Relaxed structures: amorphous Si67N23O10 at 2.192 g/cm³

A learned potential made each cell by melting and quenching, and DFT then relaxed it at 0 K.

A cell of the glass, at a fixed density (N22O10Si65), relaxed in r2SCAN+rVV10:
97
Lattice="12.0221 0 0 0 12.0221 0 0 0 12.0221" pbc="T T T"
O 1.734 4.756 0.013
Si 3.387 4.788 0.019
Si 6.776 1.913 0.243
O 11.661 1.162 0.414
O 11.272 3.799 0.444
Si 8.285 0.042 0.501
Si 0.656 4.324 1.169
N 3.97 7.932 1.366
Si 2.624 11.06 1.582
N 3.815 5.103 1.701
Si 3.299 1.423 1.89
Si 6.731 3.646 1.878
Si 11.773 0.955 2.056
Si 6.41 10.088 2.14
O 0.408 5.585 2.174
Si 6.604 0.425 2.312
Si 4.146 9.445 2.314
Si 3.604 6.658 2.536
Si 1.365 2.588 2.582
Si 4.462 3.826 2.65
Si 8.269 5.348 2.666
Si 0.542 10.965 2.83
Si 7.889 2.133 3.264
Si 1.398 6.278 3.342
Si 10.088 1.608 3.482
Si 8.159 9.18 3.491
Si 4.812 1.057 3.675
Si 10.733 9.526 3.707
Si 7.371 7.044 4.095
N 1.219 3.187 4.266
N 3.892 3.978 4.276
Si 8.202 4.051 4.641
Si 5.036 7.11 4.579
Si 0.162 7.827 4.608
Si 3.985 9.184 4.577
Si 2.253 4.525 4.766
Si 11.852 2.375 4.934
Si 0.541 0.075 5.033
Si 5.05 11.202 5.035
Si 7.33 10.695 5.129
Si 8.924 0.402 5.237
Si 4.758 2.831 5.339
Si 10.655 10.896 5.629
Si 2.106 8.465 5.739
Si 10.175 3.592 6.02
N 4.746 6.443 6.195
Si 6.664 3.739 6.401
Si 7.966 6.903 6.42
N 2.403 4.911 6.466
N 3.757 2.375 6.707
N 4.892 11.656 6.739
Si 8.46 2.183 6.798
Si 9.888 5.682 6.796
Si 3.091 6.536 6.824
Si 11.478 7.309 6.766
N 7.169 10.128 6.783
Si 1.852 11.642 6.843
Si 6.07 5.966 7.274
Si 3.783 0.784 7.399
Si 10.488 9.402 7.358
Si 8.246 8.965 7.498
Si 2.919 3.675 7.629
Si 1.608 9.584 7.755
Si 5.841 10.639 7.8
O 1.537 2.821 8.077
O 8.825 1.807 8.354
N 3.189 7.047 8.503
N 5.041 9.257 8.528
O 11.446 1.103 8.687
N 3.839 4.362 8.827
N 5.824 6.545 8.936
Si 11.936 8.368 8.867
Si 3.394 8.75 8.936
N 3.983 0.642 9.096
N 6.541 11.639 9.076
Si 0.836 1.854 9.173
N 7.714 9.081 9.181
Si 9.902 1.077 9.296
Si 4.182 5.885 9.379
Si 6.176 8.226 9.454
O 9.337 11.568 9.489
Si 7.902 10.773 9.753
Si 5.338 0.298 10.129
Si 2.61 0.682 10.195
O 0.372 2.778 10.424
O 9.954 1.967 10.68
N 3.16 8.917 10.721
N 5.478 1.768 11.106
N 3.979 6.139 11.11
N 5.812 8.393 11.169
Si 3.17 10.604 11.309
N 4.872 11.068 11.281
N 7.637 10.801 11.428
Si 11.26 2.46 11.529
Si 3.868 2.331 11.658
Si 4.203 7.794 11.658
Si 6.155 9.991 11.864

A cell of the glass, at a fixed density (N24O10Si69), relaxed in r2SCAN+rVV10:
103
Lattice="12.2625 0 0 0 12.2625 0 0 0 12.2625" pbc="T T T"
O 7.094 9.901 0.034
Si 4.801 6.458 0.107
Si 2.575 7.324 0.241
Si 2.308 1.657 0.548
Si 5.996 2.598 0.536
N 11.425 10.914 0.481
Si 1.506 5.263 0.594
Si 10.848 9.317 0.685
Si 7.863 4.023 0.96
Si 11.514 5.845 1.054
O 7.773 7.493 1.071
Si 11.105 0.265 1.16
Si 7.82 9.114 1.264
O 9.345 9.577 1.263
Si 8.944 0.573 2.007
Si 4.23 2.028 1.986
Si 2.364 10.988 2.035
Si 9.41 2.779 2.103
Si 7.799 6.143 2.068
Si 11.852 7.911 2.238
Si 1.887 8.571 2.176
Si 0.907 0.651 2.326
Si 5.53 5.862 2.6
O 7.206 9.448 2.729
Si 2.321 4.92 2.839
Si 10.82 4.41 2.929
O 5.52 11.366 3.14
Si 4.098 12.204 3.236
Si 4.386 3.904 3.459
Si 6.081 9.979 3.749
Si 9.425 6.101 3.92
Si 2.409 7.048 3.895
O 4.921 8.864 3.898
Si 0.577 4.196 4.201
Si 4.692 7.294 4.368
Si 10.963 7.851 4.463
Si 0.858 1.148 4.7
Si 0.523 6.393 5.15
N 1.051 2.852 5.258
O 8.555 5.653 5.293
O 6.571 10.221 5.273
N 1.86 0.06 5.707
Si 3.619 0.29 5.66
O 9.532 0.464 5.705
Si 11.111 0.842 5.976
Si 4.712 3.353 6.055
N 3.926 1.86 6.47
O 6.916 0.145 6.565
Si 6.119 10.969 6.647
N 11.143 2.435 6.734
Si 7.732 5.565 6.714
Si 5.569 6.75 6.745
N 4.443 11.384 6.797
Si 8.417 0.598 6.913
Si 0.55 2.893 6.962
Si 1.43 5.871 7.254
N 11.681 12.03 7.28
Si 1.137 12.24 7.327
N 8.432 2.263 7.378
Si 7.031 3.372 7.353
Si 3.784 5.175 7.466
N 0.611 4.395 7.849
N 1.442 1.654 7.852
Si 10.019 2.675 8.001
N 6.745 10.023 7.978
Si 3.192 1.777 8.122
N 8.988 11.812 8.167
N 2.026 11.085 8.275
Si 3.709 11.66 8.417
Si 6.228 8.372 8.461
N 10.204 4.246 8.718
Si 10.622 12.161 8.673
Si 8.818 5.256 9
Si 8.105 10.576 8.973
Si 0.838 7.3 9.094
N 0.132 8.947 9.098
N 9.264 9.21 9.123
N 10.553 1.534 9.221
Si 8.436 7.73 9.163
Si 11.853 4.591 9.255
Si 3.448 3.751 9.559
Si 1.498 10.044 9.57
Si 7.091 3.874 9.732
Si 10.876 9.394 9.829
N 11.951 6.218 9.871
N 11.03 11.105 9.954
N 9.27 6.561 10.103
Si 2.667 8.133 10.282
N 12.218 3.423 10.511
Si 4.957 8.342 10.51
Si 4.635 10.818 10.584
Si 10.966 2.206 10.774
N 1.322 11.159 10.942
Si 5.214 4.228 11.131
Si 10.768 6.774 11.094
Si 6.977 11.132 11.15
Si 1.591 3.501 11.241
Si 8.689 2.828 11.283
Si 11.978 11.623 11.293
N 10.852 8.517 11.351
N 11.546 0.955 11.801
Si 2.707 11.62 11.975
Si 7.63 0.943 12.233

A cell of the glass, at a fixed density (N22O10Si65), relaxed in r2SCAN+rVV10:
97
Lattice="12.0221 0 0 0 12.0221 0 0 0 12.0221" pbc="T T T"
Si 1.26 0.533 0.271
Si 2.241 5.669 0.387
Si 7.876 10.603 0.455
Si 11.186 4.03 0.561
O 10.674 7.499 0.574
Si 1.534 3.48 0.865
Si 3.883 7.118 1.175
Si 9.373 2.422 1.468
N 1.381 9.485 1.479
Si 7.448 8.479 1.592
Si 4.634 0.049 1.678
N 10.79 10.943 1.708
Si 10.809 6.313 1.761
N 8.036 11.657 1.883
N 1.188 0.164 1.983
Si 7.082 3.044 1.971
Si 0.398 10.673 2.314
Si 9.646 0.138 2.372
Si 4.906 2.217 2.443
Si 2.422 8.417 2.415
Si 1.173 6.401 2.526
Si 2.731 2.993 2.826
Si 2.627 0.604 2.887
Si 8.565 6.872 2.939
Si 6.596 11.703 2.96
Si 6.956 5.11 3.057
Si 4.8 6.122 3.148
Si 6.308 9.444 3.456
Si 2.741 5.056 3.879
O 0.423 10.229 3.891
Si 3.988 9.231 4.084
Si 5.445 1.342 4.57
Si 10.103 0.659 4.694
O 9.706 2.24 4.778
Si 3.243 11.373 4.773
O 11.739 0.478 4.855
Si 7.39 7.861 4.884
Si 4.986 7.411 5.21
Si 0.441 11.087 5.286
O 4.461 0.261 5.407
Si 7.17 4.656 5.4
O 1.958 11.264 5.815
Si 8.86 3.13 5.888
Si 5.387 3.298 6.048
O 9.52 11.943 6.073
Si 3.464 4.961 6.155
O 11.571 10.409 6.473
N 4.224 6.544 6.567
Si 8.174 6.641 6.728
Si 9.692 4.827 7.327
Si 10.547 11.419 7.26
O 11.494 0.637 7.763
Si 8.65 2.315 8.072
Si 2.079 4.846 8.153
N 7.799 7.371 8.248
Si 5.521 2.759 8.33
Si 4.182 6.724 8.324
Si 11.794 4.277 8.383
N 8.592 4.034 8.521
O 9.781 10.77 8.524
Si 11.028 1.993 8.596
N 2.502 6.458 8.888
N 4.889 8.183 9.058
Si 3.42 3.245 9.234
Si 6.638 8.32 9.168
Si 5.165 4.843 9.294
N 7.304 9.941 9.453
Si 8.691 7.148 9.802
Si 9.045 10.021 9.781
Si 6.894 1.412 9.94
N 9.755 8.464 10.047
Si 8.429 4.379 10.232
N 9.512 5.758 10.333
Si 11.229 5.358 10.45
N 0.049 6.932 10.389
Si 1.793 6.957 10.418
N 7.215 7.51 10.579
Si 4.181 8.797 10.586
N 4.75 10.474 10.65
Si 6.439 11.014 10.557
N 2.432 8.595 10.776
Si 11.034 1.839 10.865
Si 11.079 8.153 11.119
Si 3.61 2.012 11.15
Si 8.841 2.274 11.22
Si 6.353 4.89 11.25
N 11.845 9.685 11.338
N 9.259 10.826 11.34
N 2.172 11.283 11.527
Si 3.846 11.706 11.483
N 11.692 0.432 11.63
Si 1.513 9.709 11.756
Si 5.81 2.754 11.942
N 4.805 7.822 11.876
N 2.044 2.031 11.987
Si 6.404 7.156 12.019
Si 10.853 10.976 11.969

A cell of the glass, at a fixed density (N24O10Si69), relaxed in r2SCAN+rVV10:
103
Lattice="12.2625 0 0 0 12.2625 0 0 0 12.2625" pbc="T T T"
N 1.117 1.917 0.072
Si 1.674 10.858 0.076
Si 5.097 10.554 0.312
N 10.441 1.987 0.396
Si 8.603 10.597 0.464
Si 6.336 3.707 0.575
N 10.046 11.536 0.628
Si 11.875 7.65 0.713
Si 6.797 12.052 0.671
Si 3.499 12.09 0.811
Si 2.644 2.325 0.868
Si 1.769 6.646 0.855
Si 9.001 2.707 1.031
N 6.913 5.422 1.03
Si 12.029 2.228 1.107
N 9.444 4.323 1.451
O 8.64 9.375 1.533
N 12.21 3.866 1.584
Si 0.284 9.737 1.613
Si 1.594 4.482 1.747
Si 5.639 6.589 1.8
N 5.829 2.985 2.071
Si 11.004 11.353 2.111
Si 8.285 5.375 2.154
Si 3.046 7.892 2.375
N 6.391 8.039 2.406
Si 5.008 9.199 2.365
Si 6.661 1.425 2.453
N 8.356 1.958 2.5
Si 10.861 4.448 2.465
Si 10.727 6.759 2.565
N 8.938 6.924 2.589
Si 8.066 8.425 2.721
Si 2.65 0.776 2.804
Si 0.176 0.829 2.946
N 5.021 5.538 3.024
Si 5.965 4.156 3.43
O 9.98 11.117 3.364
N 7.69 4.478 3.518
Si 1.363 8.961 3.571
Si 8.695 3.042 3.839
N 10.411 3.374 3.829
Si 3.666 6.279 3.909
N 5.959 1.007 4.022
Si 1.579 5.185 4.046
O 8.305 9.304 4.118
Si 0.003 7.13 4.275
Si 4.41 0.237 4.478
Si 11.49 2.235 4.675
Si 4.566 10.134 4.679
Si 9.387 10.439 4.7
N 5.579 3.573 4.996
Si 6.393 2.082 5.33
N 8.109 2.228 5.258
Si 2.251 10.222 5.367
O 10.536 9.609 5.517
Si 0.995 3.547 5.599
O 8.821 11.693 5.629
O 10.561 1.437 5.799
Si 9.005 1.028 6.132
Si 4.268 6.706 6.071
Si 11.455 8.39 6.171
Si 4.822 4.41 6.374
Si 5.479 8.686 6.438
Si 4.221 1.012 6.836
N 5.894 1.573 6.903
Si 2.913 3.062 6.901
Si 1.336 8.83 7.076
Si 2.349 6.547 7.436
O 10.58 7.887 7.503
N 8.399 1.249 7.804
Si 1.143 4.484 7.772
Si 6.871 2.019 8.287
Si 6.078 4.339 8.404
O 10.558 12.164 8.36
Si 6.119 8.807 8.846
Si 9.063 0.174 8.949
O 8.331 10.981 8.851
Si 3.727 12.182 8.907
Si 1.649 0.934 8.956
Si 10.625 8.418 9.084
Si 0.489 9.768 9.079
Si 11.969 11.99 9.152
Si 3.421 5.994 9.505
Si 5.786 6.558 9.498
Si 8.385 9.548 9.631
N 6.298 1.46 9.909
Si 4.447 3.917 10.104
Si 4.471 10.159 10.112
Si 4.468 1.579 10.403
N 8.946 0.733 10.592
Si 11.798 7.076 10.643
Si 2.248 9.404 10.614
N 11.634 0.299 10.757
Si 1.933 7.111 10.882
Si 1.035 0.582 11.216
Si 7.404 1.281 11.219
O 8.472 9.854 11.246
Si 10.268 0.542 11.71
N 5.246 4.358 11.669
Si 5.739 6.04 11.817
N 3.838 1.376 12.108
N 7.653 2.765 12.163

A cell of the glass, at a fixed density (N22O10Si65), relaxed in r2SCAN+rVV10:
97
Lattice="12.0221 0 0 0 12.0221 0 0 0 12.0221" pbc="T T T"
Si 1.397 3.695 0.077
N 4.635 3.556 0.21
Si 3.809 5.072 0.377
Si 8.048 11.67 0.372
Si 2.754 9.648 0.526
N 4.058 0.79 0.724
N 7.71 7.174 0.927
O 10.226 3.889 1.06
Si 5.966 7.077 1.112
Si 5.051 9.204 1.085
Si 9.642 9.98 1.12
Si 3.906 2.417 1.229
Si 11.267 7.015 1.212
N 2.228 2.879 1.382
Si 11.683 4.656 1.396
Si 0.6 0.405 1.611
Si 2.906 11.768 1.575
O 3.314 5.444 1.891
Si 9.053 7.793 2.009
Si 1.004 8.575 2.046
Si 11.589 10.436 2.42
O 5.694 6.334 2.562
O 4.55 2.63 2.714
Si 7.411 11.673 2.676
O 0.404 1.55 2.819
Si 1.313 2.91 2.859
O 0.27 4.175 2.872
Si 4.222 5.98 3.139
Si 5.64 10.113 3.195
O 3.572 7.301 3.754
Si 3.877 11.585 3.799
O 2.355 2.978 4.113
Si 3.972 3.239 4.101
O 4.279 4.822 4.259
Si 2.228 8.095 4.274
Si 9.618 7.833 4.436
Si 11.033 9.888 4.714
Si 7.773 0.755 4.752
Si 5.321 0.921 5.242
O 4.805 2.504 5.258
Si 6.021 8.866 5.312
Si 2.805 10.166 5.308
Si 9.297 11.192 5.747
Si 8.22 9.145 5.834
Si 9.865 6.089 6.14
Si 8.273 2.513 6.371
Si 0.824 9.745 6.499
Si 1.64 7.359 6.604
N 11.032 4.847 6.802
Si 7.818 4.88 6.802
Si 6.094 6.823 6.773
Si 4.651 10.158 6.801
Si 5.259 0.363 7.478
Si 10.098 3.506 7.531
Si 0.231 5.711 7.802
Si 3.872 7.015 7.91
Si 7.729 8.193 7.909
Si 10.053 7.623 7.984
Si 9.462 11.586 8.075
Si 7.545 0.9 8.201
N 8.646 4.306 8.326
N 11.237 2.551 8.507
Si 0.626 10.895 8.65
Si 3.298 1.455 8.839
N 1.27 4.614 8.797
Si 4.137 9.136 8.806
N 11.134 6.548 8.891
Si 11.227 0.824 8.983
Si 10.563 9.7 9.031
N 3.988 5.89 9.279
N 3.797 3.073 9.56
Si 0.176 3.511 9.603
Si 2.851 4.595 9.636
Si 6.319 8.984 9.63
Si 8.042 4.409 9.954
N 3.557 0.133 10.091
N 6.3 4.499 10.114
Si 2.69 10.606 10.054
Si 5.461 6.039 10.303
N 6.58 7.362 10.303
Si 10.551 5.987 10.409
Si 7.666 1.477 10.588
Si 5.202 3.197 10.626
N 11.032 4.358 10.576
N 8.826 5.807 10.625
N 5.933 1.654 10.812
N 0.939 2.554 10.838
N 8.539 2.982 10.88
Si 9.961 8.722 11.127
Si 8.08 7.241 11.211
Si 4.845 0.337 11.253
N 2.454 4.862 11.341
Si 11.7 1.358 11.389
N 10.982 7.277 11.515
Si 6.232 10.465 11.507
Si 10.125 3.181 11.583
N 4.985 6.207 11.952

A cell of the glass, at a fixed density (N24O10Si69), relaxed in r2SCAN+rVV10:
103
Lattice="12.2625 0 0 0 12.2625 0 0 0 12.2625" pbc="T T T"
Si 0.716 12.184 0.126
N 8.713 3.775 0.284
Si 10.041 11.382 0.339
Si 0.863 2.901 0.474
N 5.727 3.914 0.541
Si 5.276 7.554 0.662
Si 0.821 9.866 0.828
Si 4.441 11.238 1.043
N 7.356 1.526 1.115
Si 10.196 3.28 1.093
Si 4.438 5.026 1.084
Si 3.353 9.169 1.077
N 3.39 0.385 1.17
N 0.948 1.332 1.221
Si 7.288 3.32 1.202
O 0.986 4.219 1.437
O 11.779 6.578 1.535
Si 10.402 7.499 1.854
O 10.005 1.984 2.084
O 10.721 4.381 2.169
Si 12.146 5.152 2.194
Si 2.132 0.877 2.356
Si 6.346 10.9 2.407
Si 10.065 11.062 2.633
Si 11.663 9.372 2.697
Si 7.192 0.82 2.754
N 4.241 4.693 2.829
Si 6.033 7.606 2.9
Si 9.519 0.958 3.294
Si 4.433 9.581 3.257
Si 7.376 4.211 3.446
Si 8.49 7.407 3.431
Si 8.23 9.796 3.395
N 2.674 2.049 3.454
O 0.465 5.468 3.646
Si 3.51 3.509 3.843
Si 5.481 5.536 3.761
Si 1.287 11.745 4.06
Si 6.415 2.334 4.452
N 4.715 2.508 4.726
Si 3.542 1.206 4.833
Si 12.048 10.155 4.861
Si 3.428 11.003 4.943
N 2.606 4.45 5.033
Si 0.945 4.916 5.078
Si 8.486 5.505 5.121
O 12.141 3.754 5.455
N 5.15 5.611 5.478
Si 9.748 1.229 5.665
Si 7.855 10.149 5.766
Si 10.042 11.117 5.976
Si 1.021 0.798 6.081
O 0.773 6.154 6.124
Si 3.705 5.046 6.227
N 2.632 1.475 6.292
Si 11.689 2.461 6.376
Si 6.561 6.045 6.424
Si 7.62 2.047 6.478
Si 1.672 9.95 6.451
Si 5.902 11.306 6.7
O 3.205 6.384 7.001
Si 7.716 8.207 7.214
O 1.734 8.475 7.161
Si 8.138 4.218 7.333
Si 1.695 6.874 7.252
N 3.918 3.854 7.419
Si 3.43 2.191 7.617
N 6.557 4.926 7.823
Si 0.787 11.55 7.901
Si 5.718 1.405 7.968
Si 10.905 10.498 8.016
Si 9.934 8.174 8.407
Si 6.545 9.852 8.37
Si 5.296 3.877 8.476
Si 11.632 3.203 8.669
O 1.198 6.369 8.698
N 2.418 2.192 9.045
Si 9.594 4.336 9.19
Si 1.272 0.953 9.553
Si 0.632 5.102 9.589
N 11.981 1.798 9.727
Si 9.67 10.038 9.85
Si 10.509 6.387 10.027
N 4.432 4.031 10.058
Si 2.658 3.607 10.174
Si 6.107 1.07 10.259
Si 7.413 10.456 10.448
N 6.867 2.658 10.657
Si 8.509 3.143 10.896
N 7.074 12.099 10.982
N 1.845 0.298 11.078
N 9.275 1.602 11.057
Si 10.986 1.598 11.137
N 4.692 1.535 11.21
Si 5.353 3.192 11.285
Si 10.937 9.405 11.695
N 2.341 2.859 11.763
N 11.35 0.099 11.887
Si 3.127 1.238 11.855
Si 9.46 7.59 11.974
Si 8.229 0.589 12.083
N 11.453 2.948 12.172
Si 7.256 8.737 12.16
